Relaxed structures: I-43d Y2C3(100) on Fm-3m CaSe(100)

1 cell of Y2C3(100) on 4 of CaSe(100), with [001] along [011]; the film is strained by +1.8% and +1.8% in the plane and −0.6% along its normal. The learned potential PET-MAD placed the film on the substrate, for up to three pairs of terminations. DFT then relaxed up to 6 Å on each side of the interface, with the rest of the substrate held and the rest of the film rigid, and the same atoms of each slab alone.

The interface (36 C, 28 Ca, 28 Se and 24 Y atoms), relaxed in r2SCAN+rVV10:
116
Lattice="8.3727 0 0 0 8.3727 0 0 0 46.08" pbc="T T F"
Se 2.094 2.092 6.848
Se 6.28 2.092 6.848
Se 2.094 6.279 6.848
Se 6.28 6.279 6.848
Ca 0.001 4.185 6.96
Ca 4.187 4.185 6.96
Ca 0.001 8.372 6.96
Ca 4.187 8.372 6.96
Ca 2.094 2.093 9.813
Ca 6.28 2.093 9.813
Ca 2.094 6.279 9.813
Ca 6.28 6.279 9.813
Se 4.185 -0.001 9.854
Se 8.371 -0.001 9.854
Se 4.185 4.186 9.854
Se 8.371 4.186 9.854
Ca 0 0 12.792
Ca 4.186 0 12.792
Se 2.093 2.093 12.792
Se 6.279 2.093 12.792
Ca 0 4.186 12.792
Ca 4.186 4.186 12.792
Se 2.093 6.279 12.792
Se 6.279 6.279 12.792
Se 0 0 15.752
Se 4.186 0 15.752
Ca 2.093 2.093 15.752
Ca 6.279 2.093 15.752
Se 0 4.186 15.752
Se 4.186 4.186 15.752
Ca 2.093 6.279 15.752
Ca 6.279 6.279 15.752
Ca 0 0 18.712
Ca 4.186 0 18.712
Se 2.093 2.093 18.712
Se 6.279 2.093 18.712
Ca 0 4.186 18.712
Ca 4.186 4.186 18.712
Se 2.093 6.279 18.712
Se 6.279 6.279 18.712
Se 4.209 0.022 21.637
Se 0.001 4.197 21.639
Ca 2.063 2.072 21.697
Ca 6.308 2.099 21.687
Se 4.183 4.159 21.671
Ca 2.103 6.296 21.655
Ca 6.271 6.268 21.651
Se 8.348 8.356 21.694
Ca 4.147 0.047 24.493
Ca 0.149 4.269 24.535
Se 2.196 6.338 24.543
Ca 4.104 4.12 24.598
Se 6.171 6.221 24.639
Se 2.051 2.046 24.701
Se 6.311 2.129 24.713
Ca 8.35 8.268 24.75
C 0.246 4.449 27.024
C 7.515 8.248 27.182
C 0.666 5.593 27.391
Y 7.54 2.321 27.451
Y 6.559 5.904 27.46
C 6.858 8.292 28.32
Y 1.15 7.66 28.66
Y 4.49 0.284 28.864
C 2.391 1.58 28.924
C 3.266 6.49 28.88
C 1.129 1.934 29.045
C 4.519 6.092 28.981
C 6.918 3.922 29.346
Y 0.939 4.406 29.547
Y 4.456 3.603 29.56
Y 7.379 1.477 30.69
C 6.878 3.99 30.7
Y 6.458 6.519 30.695
C 0.687 6.508 30.983
C 0.38 7.822 31.03
C 5.112 0.17 31.099
C 4.805 1.503 31.126
C 2.84 4.008 31.379
Y 2.35 1.564 31.521
Y 3.144 6.442 31.479
Y 5.186 3.539 32.689
Y 0.315 4.473 32.704
C 2.749 4.06 32.758
C 0.257 1.963 33.02
C 5.24 6.053 33.021
C 7.321 1.712 33.133
C 6.557 6.246 33.124
Y 5.342 0.243 33.491
Y 0.162 7.766 33.508
C 2.746 8.255 33.482
Y 3.195 5.637 34.724
Y 2.378 2.34 34.753
C 2.936 8.197 34.804
C 4.726 3.683 35.134
C 0.503 4.34 35.123
C 0.718 5.691 35.157
C 4.888 2.341 35.315
Y 6.572 5.634 35.375
Y 7.44 2.263 35.659
C 6.853 7.935 36.079
Y 4.431 0.372 36.664
Y 1 7.671 36.709
C 1.248 1.812 37.071
C 6.915 0.34 37.228
C 2.473 2.26 37.378
C 6.839 4.424 37.384
C 3.073 5.761 37.369
Y 4.447 3.648 37.497
Y 1.039 4.421 37.474
C 4.24 6.302 37.543
C 7.024 3.501 38.286
Y 6.53 6.618 38.388
Y 7.901 1.414 38.924
C 0.592 6.381 38.897
C 0.38 7.549 39.331

The strained slab of I-43d Y2C3(100) alone (36 C and 24 Y atoms), relaxed in r2SCAN+rVV10:
60
Lattice="8.3727 0 0 0 8.3727 0 0 0 25.6" pbc="T T F"
C 0.803 4.687 6.564
Y 8.351 2.414 6.945
C 1.106 5.84 7
Y 7.002 5.531 7.494
C 7.493 0.324 7.571
C 4.745 5.921 8.437
C 7.365 7.715 8.408
Y 1.53 7.792 8.42
Y 4.994 0.149 8.477
C 3.047 1.53 8.487
C 1.826 2.047 8.482
C 3.566 6.44 8.624
C 7.401 3.424 8.693
Y 4.851 3.479 9.204
Y 1.474 4.485 9.197
C 7.321 4.297 9.759
Y 7.868 1.541 10.297
Y 7.022 6.546 10.487
C 5.307 1.526 10.726
C 5.573 0.19 10.769
C 1.196 6.558 10.846
C 0.936 7.886 10.755
C 3.278 4.031 11.052
Y 2.83 1.586 11.204
Y 3.648 6.465 11.201
Y 5.677 3.584 12.38
C 3.24 4.106 12.449
Y 0.806 4.519 12.395
C 0.748 2.009 12.711
C 5.731 6.099 12.712
C 7.812 1.757 12.825
C 7.048 6.291 12.816
Y 5.833 0.288 13.182
Y 0.653 7.811 13.2
C 3.237 8.301 13.173
Y 2.869 2.386 14.444
Y 3.686 5.683 14.415
C 3.427 8.242 14.495
C 5.217 3.728 14.825
C 0.994 4.386 14.814
C 1.209 5.737 14.848
C 5.378 2.386 15.006
Y 7.063 5.68 15.066
Y 7.931 2.309 15.351
C 7.344 7.981 15.77
Y 4.922 0.418 16.356
Y 1.491 7.716 16.401
C 1.74 1.857 16.763
C 7.406 0.385 16.92
C 2.964 2.305 17.069
C 7.33 4.469 17.075
C 3.564 5.807 17.061
Y 4.938 3.693 17.189
Y 1.53 4.467 17.165
C 4.731 6.348 17.234
C 7.515 3.546 17.978
Y 7.021 6.664 18.079
Y 0.019 1.46 18.615
C 1.083 6.426 18.588
C 0.871 7.594 19.022

The interface (36 C, 28 Ca, 28 Se and 24 Y atoms), relaxed in r2SCAN+rVV10:
116
Lattice="8.3727 0 0 0 8.3727 0 0 0 46.08" pbc="T T F"
Se 2.094 2.092 7.064
Se 6.28 2.092 7.064
Se 2.094 6.279 7.064
Se 6.28 6.279 7.064
Ca 0.001 4.185 7.176
Ca 4.187 4.185 7.176
Ca 0.001 8.372 7.176
Ca 4.187 8.372 7.176
Ca 2.094 2.093 10.03
Ca 6.28 2.093 10.03
Ca 2.094 6.279 10.03
Ca 6.28 6.279 10.03
Se 4.185 -0.001 10.071
Se 8.371 -0.001 10.071
Se 4.185 4.186 10.071
Se 8.371 4.186 10.071
Ca 0 0 13.009
Ca 4.186 0 13.009
Se 2.093 2.093 13.009
Se 6.279 2.093 13.009
Ca 0 4.186 13.009
Ca 4.186 4.186 13.009
Se 2.093 6.279 13.009
Se 6.279 6.279 13.009
Se 0 0 15.969
Se 4.186 0 15.969
Ca 2.093 2.093 15.969
Ca 6.279 2.093 15.969
Se 0 4.186 15.969
Se 4.186 4.186 15.969
Ca 2.093 6.279 15.969
Ca 6.279 6.279 15.969
Ca 0 0 18.929
Ca 4.186 0 18.929
Se 2.093 2.093 18.929
Se 6.279 2.093 18.929
Ca 0 4.186 18.929
Ca 4.186 4.186 18.929
Se 2.093 6.279 18.929
Se 6.279 6.279 18.929
Se 4.201 0.024 21.846
Ca 2.061 2.083 21.917
Ca 6.312 2.105 21.854
Se 0.007 4.21 21.866
Se 4.181 4.162 21.905
Ca 2.108 6.291 21.898
Ca 6.264 6.266 21.872
Se 8.356 8.347 21.909
Ca 4.148 0.075 24.684
Se 6.385 2.109 24.767
Ca 0.13 4.283 24.777
Se 6.164 6.269 24.839
Se 2.025 2.037 24.914
Ca 4.122 4.103 24.908
Se 2.179 6.349 24.852
Ca 8.323 8.273 24.955
C 8.279 4.461 27.3
C 4.826 3.77 27.377
C 7.155 8.324 27.499
Y 7.007 2.39 27.57
C 4.486 2.581 27.7
C 0.305 5.619 27.652
Y 6.151 5.841 27.724
C 6.522 8.324 28.635
Y 0.742 7.735 28.949
Y 4.098 0.514 29.035
C 2.894 6.643 29.192
C 1.884 1.649 29.253
C 0.663 2.051 29.43
C 4.124 6.272 29.41
C 6.582 4.367 29.77
Y 0.641 4.544 29.829
Y 4.159 3.788 29.868
Y 7.035 1.63 30.994
Y 6.107 6.702 30.973
C 6.548 4.149 31.076
C 4.465 1.7 31.307
C 0.341 6.638 31.309
C 0.036 7.959 31.312
C 4.673 0.359 31.366
C 2.421 4.182 31.697
Y 2.011 1.728 31.826
Y 2.798 6.625 31.783
Y 4.835 3.7 33.007
Y 8.337 4.634 33.021
C 2.398 4.221 33.075
C 8.279 2.124 33.337
C 4.889 6.214 33.339
C 6.206 6.407 33.442
C 6.971 1.873 33.451
C 2.382 0.12 33.776
Y 4.936 0.395 33.82
Y 8.243 7.915 33.754
Y 1.952 2.489 35.026
Y 2.811 5.88 35.04
C 2.463 8.357 35.118
C 4.786 3.9 35.482
C 0.147 4.448 35.45
C 0.367 5.821 35.504
C 4.429 2.57 35.564
Y 6.269 5.802 35.728
Y 6.946 2.474 35.814
C 6.417 8.221 36.207
Y 0.615 7.862 36.887
Y 3.958 0.673 36.972
C 6.646 0.553 37.368
C 1.308 1.795 37.673
Y 0.776 4.58 37.719
C 2.643 6.069 37.721
C 2.348 2.591 37.795
Y 4.263 4.016 37.81
C 3.834 6.612 37.807
C 6.838 3.725 38.183
C 6.617 5.029 38.307
Y 5.937 7.106 38.816
Y 7.553 1.736 39.032

The strained slab of I-43d Y2C3(100) alone (36 C and 24 Y atoms), relaxed in r2SCAN+rVV10:
60
Lattice="8.3727 0 0 0 8.3727 0 0 0 25.6" pbc="T T F"
C 4.9 3.745 6.926
C 8.248 4.526 6.908
C 0.252 5.692 7.239
C 6.561 8.316 7.234
C 4.519 2.581 7.256
Y 7.027 2.429 7.393
Y 6.123 5.831 7.437
C 6.563 0.004 8.53
Y 4.063 0.521 8.622
Y 0.688 7.758 8.614
C 1.877 1.656 8.856
C 2.868 6.634 8.851
C 0.642 2.047 9.049
C 4.099 6.248 9.078
C 6.567 4.261 9.411
Y 4.14 3.74 9.481
Y 0.613 4.549 9.46
Y 7.011 1.6 10.641
C 6.497 4.13 10.744
Y 6.1 6.662 10.654
C 4.429 1.654 10.942
C 0.32 6.619 10.929
C 4.632 0.322 11.02
C 0.109 7.954 11.001
Y 1.977 1.679 11.44
C 2.391 4.148 11.354
Y 2.781 6.61 11.426
Y 4.81 3.68 12.66
C 2.373 4.202 12.729
Y 8.312 4.614 12.674
C 8.254 2.105 12.991
C 4.864 6.195 12.992
C 6.945 1.853 13.104
C 6.181 6.387 13.095
C 2.357 0.1 13.429
Y 8.218 7.896 13.407
Y 4.911 0.375 13.473
Y 1.927 2.47 14.679
Y 2.786 5.86 14.693
C 2.438 8.337 14.771
C 4.761 3.88 15.135
C 0.122 4.428 15.103
C 4.404 2.55 15.217
C 0.341 5.801 15.157
Y 6.244 5.782 15.381
Y 6.92 2.454 15.467
C 6.392 8.201 15.86
Y 0.59 7.842 16.54
Y 3.933 0.653 16.625
C 6.621 0.533 17.021
C 1.283 1.776 17.326
C 2.323 2.571 17.448
Y 0.75 4.56 17.372
C 2.617 6.05 17.375
Y 4.237 3.997 17.463
C 3.809 6.593 17.46
C 6.812 3.705 17.836
C 6.591 5.01 17.96
Y 5.912 7.086 18.469
Y 7.528 1.717 18.685

The interface (36 C, 28 Ca, 28 Se and 24 Y atoms), relaxed in r2SCAN+rVV10:
116
Lattice="8.3727 0 0 0 8.3727 0 0 0 46.08" pbc="T T F"
Se 2.094 2.092 7.005
Se 6.28 2.092 7.005
Se 2.094 6.279 7.005
Se 6.28 6.279 7.005
Ca 0.001 4.185 7.116
Ca 4.187 4.185 7.116
Ca 0.001 8.372 7.116
Ca 4.187 8.372 7.116
Se 4.185 -0.001 10.011
Se 8.371 -0.001 10.011
Ca 2.094 2.093 9.97
Ca 6.28 2.093 9.97
Se 4.185 4.186 10.011
Se 8.371 4.186 10.011
Ca 2.094 6.279 9.97
Ca 6.28 6.279 9.97
Ca 0 0 12.949
Ca 4.186 0 12.949
Se 2.093 2.093 12.949
Se 6.279 2.093 12.949
Ca 0 4.186 12.949
Ca 4.186 4.186 12.949
Se 2.093 6.279 12.949
Se 6.279 6.279 12.949
Se 0 0 15.909
Se 4.186 0 15.909
Ca 2.093 2.093 15.909
Ca 6.279 2.093 15.909
Se 0 4.186 15.909
Se 4.186 4.186 15.909
Ca 2.093 6.279 15.909
Ca 6.279 6.279 15.909
Ca 0 0 18.869
Ca 4.186 0 18.869
Se 2.093 2.093 18.869
Se 6.279 2.093 18.869
Ca 0 4.186 18.869
Ca 4.186 4.186 18.869
Se 2.093 6.279 18.869
Se 6.279 6.279 18.869
Se 8.36 0.011 21.768
Ca 2.104 2.103 21.825
Ca 6.251 2.088 21.801
Se 4.183 4.208 21.823
Se 8.351 4.166 21.816
Ca 6.287 6.275 21.849
Ca 2.056 6.267 21.857
Se 4.173 8.345 21.853
Ca 0.1 0.105 24.599
Ca 4.107 4.229 24.705
Se 6.186 2.046 24.769
Se 2.159 2.111 24.756
Ca 8.37 4.087 24.812
Se 6.31 6.281 24.835
Ca 4.129 8.302 24.829
Se 1.986 6.282 24.913
C 7.916 3.972 27.251
Y 7.907 6.538 27.434
Y 6.82 1.81 27.528
C 7.199 4.275 28.332
Y 1.56 3.793 28.636
C 3.573 2.468 28.774
Y 4.85 4.66 28.779
C 2.808 6.006 28.832
C 4.845 2.091 28.894
C 1.52 6.323 28.918
C 7.289 8.038 29.115
Y 1.318 0.419 29.476
Y 4.817 8.004 29.509
C 7.281 0.139 30.411
Y 7.733 5.918 30.616
Y 6.818 2.628 30.667
C 1.029 2.553 30.86
C 0.702 3.864 30.93
C 5.426 4.636 31.03
C 5.164 5.97 31.024
C 3.114 0.076 31.298
Y 3.475 2.505 31.407
Y 2.707 6.013 31.429
Y 0.626 0.475 32.625
Y 5.52 8.05 32.635
C 3.07 0.108 32.691
C 5.578 2.126 32.94
C 0.595 6.41 32.939
C 6.895 2.319 33.043
C 7.659 6.158 33.052
Y 0.5 3.839 33.427
C 3.084 4.328 33.401
Y 5.68 4.689 33.41
Y 3.474 1.752 34.664
C 2.956 4.265 34.724
Y 2.666 6.783 34.658
C 0.805 0.488 35.062
C 5.346 8.027 35.061
C 1.01 1.818 35.241
C 5.141 6.688 35.208
Y 6.799 1.67 35.42
Y 7.716 6.815 35.417
C 7.313 4.226 35.468
Y 1.328 3.876 36.6
Y 4.823 4.702 36.623
C 7.258 4.559 36.755
C 4.827 2.17 36.927
C 1.335 6.441 36.925
C 2.569 6.747 37.241
C 3.603 1.809 37.259
Y 1.417 0.66 37.467
Y 4.727 7.902 37.455
C 7.233 0.219 37.568
Y 7.694 5.935 38.645
Y 6.701 2.586 38.7
C 0.846 2.675 38.792
C 5.176 5.855 38.836
C 7.197 0.075 38.853
C 0.457 3.829 39.137
C 5.541 4.696 39.192

The strained slab of I-43d Y2C3(100) alone (36 C and 24 Y atoms), relaxed in r2SCAN+rVV10:
60
Lattice="8.3727 0 0 0 8.3727 0 0 0 25.6" pbc="T T F"
Y 7.171 1.575 6.92
Y 0.318 6.997 6.96
C 7.872 3.687 7.381
C 8.075 4.932 7.742
Y 2.045 3.968 8.164
Y 5.526 4.665 8.154
C 3.518 6.033 8.237
C 2.336 6.639 8.248
C 5.292 2.074 8.332
C 4.048 2.57 8.254
C 7.947 0.068 8.716
Y 2.011 0.674 8.996
Y 5.463 8.007 8.997
C 7.949 0.184 10.115
Y 7.505 2.649 10.082
Y 8.327 6.103 10.109
C 1.684 2.736 10.4
C 5.807 5.994 10.424
C 1.372 4.055 10.455
C 6.116 4.663 10.46
C 3.726 0.159 10.782
Y 4.156 2.593 10.894
Y 3.343 6.082 10.893
Y 1.255 0.565 12.115
Y 6.193 8.14 12.116
C 3.727 0.178 12.166
C 6.235 2.207 12.42
C 1.252 6.49 12.419
C 7.552 2.4 12.523
C 8.317 6.239 12.532
Y 1.158 3.92 12.907
C 3.741 4.409 12.881
Y 6.338 4.77 12.89
Y 4.132 1.833 14.144
Y 3.323 6.864 14.138
C 3.614 4.346 14.204
C 1.463 0.569 14.542
C 6.004 8.108 14.541
C 1.668 1.899 14.721
C 5.799 6.769 14.688
Y 7.457 1.751 14.9
C 7.97 4.307 14.948
Y 0 6.896 14.897
Y 1.986 3.957 16.08
Y 5.48 4.783 16.103
C 7.916 4.639 16.235
C 5.484 2.251 16.407
C 1.993 6.522 16.405
C 4.26 1.89 16.738
C 3.227 6.828 16.721
Y 2.074 0.741 16.947
Y 5.384 7.983 16.935
C 7.89 0.3 17.048
Y 8.351 6.016 18.125
Y 7.358 2.667 18.18
C 7.855 0.156 18.333
C 1.504 2.756 18.272
C 5.834 5.936 18.316
C 1.114 3.91 18.616
C 6.199 4.777 18.672
